Relaxed structures: Si0.09375Ge0.90625/Zn0.875Cd0.125S0.5Se0.3125Te0.1875 on GaAs(110)

Each layer is strained to the substrate's lattice, and an alloy is one quasirandom cell.

Bulk Zn0.875Cd0.125S0.5Se0.3125Te0.1875, strained in its (110) plane (2 Cd, 8 S, 5 Se, 3 Te and 14 Zn atoms), relaxed in r2SCAN+rVV10:
32
Lattice="7.9917 0 0 0 11.302 0 0 0 7.9876" pbc="T T T"
S 5.994 10.06 0.947
Zn 0.035 0.007 0.993
S 1.986 4.175 1.019
Se 6.018 4.208 1.033
Zn 3.902 5.534 0.996
S 1.993 9.955 1.041
Zn 0.104 5.526 1.125
Zn 3.964 11.263 1.051
S 3.95 1.492 2.805
Cd 6.065 8.337 2.814
S 0.06 1.381 2.942
Zn 6.015 2.615 2.887
Zn 1.983 2.776 2.888
S 0.184 6.976 2.938
Se 3.834 6.995 2.963
Zn 1.927 8.555 2.962
Cd 3.799 0.169 4.919
Zn 0.125 5.671 4.851
Zn 0.149 0.163 4.993
Se 2.007 4.131 4.977
Te 6.005 4.172 4.962
Zn 3.896 5.696 5.038
S 1.87 9.857 4.958
Te 6.059 9.954 5.028
S 0.083 1.388 7.04
Te 0.027 7.069 7.043
Zn 2.033 8.696 7.025
Se 3.964 1.506 7.144
Zn 6.122 2.705 7.097
Zn 1.92 2.851 7.092
Se 3.926 7.104 7.061
Zn 5.901 8.543 7.17

A superlattice of the two layers (4 Cd, 58 Ge, 16 S, 10 Se, 6 Si, 6 Te and 28 Zn atoms), relaxed in r2SCAN:
128
Lattice="7.9917 0 0 0 11.302 0 0 0 31.8663" pbc="T T T"
Ge 1.977 10.023 0.927
Si 0.022 0.119 1.035
Ge 1.985 4.277 1.014
Ge 6.022 4.266 0.998
Ge 6.043 10.017 0.995
Ge 3.998 5.662 1.102
Ge 4.003 0.058 1.173
Ge 0.01 5.657 1.218
Si 0.004 1.565 2.945
Ge 0.006 7.262 3.046
Ge 4.01 7.252 2.977
Ge 2.003 8.664 2.971
Ge 6.008 8.684 3.041
Ge 4.008 1.596 3.056
Ge 1.976 2.954 3.056
Ge 6.031 2.97 3.054
Ge 0.013 0.182 4.938
Ge 3.995 0.159 5.021
Ge 6.011 4.401 5.028
Ge 0.014 5.815 5.021
Ge 3.997 5.806 4.978
Ge 2 10.05 4.988
Ge 6.005 10.07 5.04
Ge 1.995 4.373 5.052
Ge 0.035 1.581 6.982
Ge 3.965 1.608 6.987
Si 1.994 2.989 7.014
Ge 6.002 2.98 7.008
Ge 0.007 7.236 7
Ge 3.999 7.243 6.976
Ge 1.992 8.659 7.002
Ge 6.009 8.654 7.02
Si 0.006 0.202 8.972
Ge 3.99 0.177 8.962
Ge 1.993 4.377 8.975
Ge 6 4.399 8.99
Ge 0.006 5.806 8.97
Ge 3.991 5.8 8.956
Ge 1.965 10.093 8.996
Ge 6.027 10.104 8.989
Si 0.001 1.563 10.91
Ge 3.992 1.591 10.939
Ge 3.991 7.231 10.935
Ge 1.963 2.967 10.986
Ge 6.025 2.966 10.97
Ge 7.99 7.223 10.953
Ge 1.99 8.639 10.977
Ge 5.996 8.648 10.962
Ge 0.005 0.204 12.894
Ge 3.982 0.19 12.918
Ge 3.983 5.83 12.937
Ge 5.991 10.09 12.94
Ge 1.984 4.396 13.001
Ge 5.995 4.417 12.954
Ge 0 5.838 12.957
Ge 1.992 10.078 12.965
Ge 5.987 2.835 14.823
Si 1.986 2.899 14.892
Ge 1.99 8.552 14.902
Ge 5.988 8.56 14.851
Ge 0.044 1.485 14.979
Ge 3.933 1.489 14.968
Ge 3.99 7.13 15.016
Ge 7.984 7.145 15.018
S 1.979 4.068 16.815
Zn 3.911 5.531 16.814
Zn 0.084 5.572 16.819
S 5.993 9.9 16.781
Zn 3.946 11.216 16.779
Zn 0.037 11.252 16.845
Se 6.009 4.129 16.923
S 1.979 9.797 16.946
Cd 6.055 8.149 18.646
S 3.947 1.336 18.656
Zn 6.018 2.443 18.739
Zn 1.979 2.611 18.727
S 0.183 6.803 18.808
S 0.062 1.225 18.869
Se 3.815 6.835 18.889
Zn 1.914 8.381 18.868
Zn 0.119 5.5 20.709
Cd 3.805 0.016 20.773
Se 2.004 3.967 20.813
Te 5.997 4.01 20.809
S 1.872 9.711 20.831
Zn 0.145 0.003 20.897
Zn 3.892 5.527 20.929
Te 6.06 9.789 20.854
S 0.074 1.232 22.921
Zn 6.111 2.543 22.944
Zn 1.918 2.685 22.923
Te 0.025 6.904 22.896
Se 3.929 6.939 22.938
Zn 2.036 8.524 22.869
Se 3.96 1.341 23.005
Zn 5.901 8.383 23.004
S 1.983 4.008 24.841
Zn 3.901 5.366 24.847
S 5.994 9.893 24.771
Zn 0.035 11.138 24.841
Se 6.015 4.041 24.87
S 1.993 9.787 24.86
Zn 3.962 11.096 24.893
Zn 0.099 5.359 24.965
Cd 6.057 8.176 26.638
S 3.952 1.307 26.659
Zn 6.014 2.435 26.71
Zn 1.989 2.595 26.694
S 0.06 1.21 26.787
S 0.175 6.807 26.783
Se 3.832 6.822 26.818
Zn 1.925 8.378 26.762
Zn 0.134 5.459 28.67
S 1.876 9.704 28.718
Cd 3.802 0.015 28.806
Se 2.009 3.926 28.775
Te 6.013 3.978 28.785
Zn 0.143 11.272 28.826
Zn 3.899 5.477 28.867
Te 6.052 9.789 28.859
Te 0.032 6.971 30.811
Se 3.941 6.983 30.843
Zn 2.05 8.645 30.83
S 0.062 1.266 30.932
Se 3.985 1.448 31.007
Zn 1.906 2.826 30.994
Zn 6.137 2.717 31.052
Zn 5.9 8.457 31.069
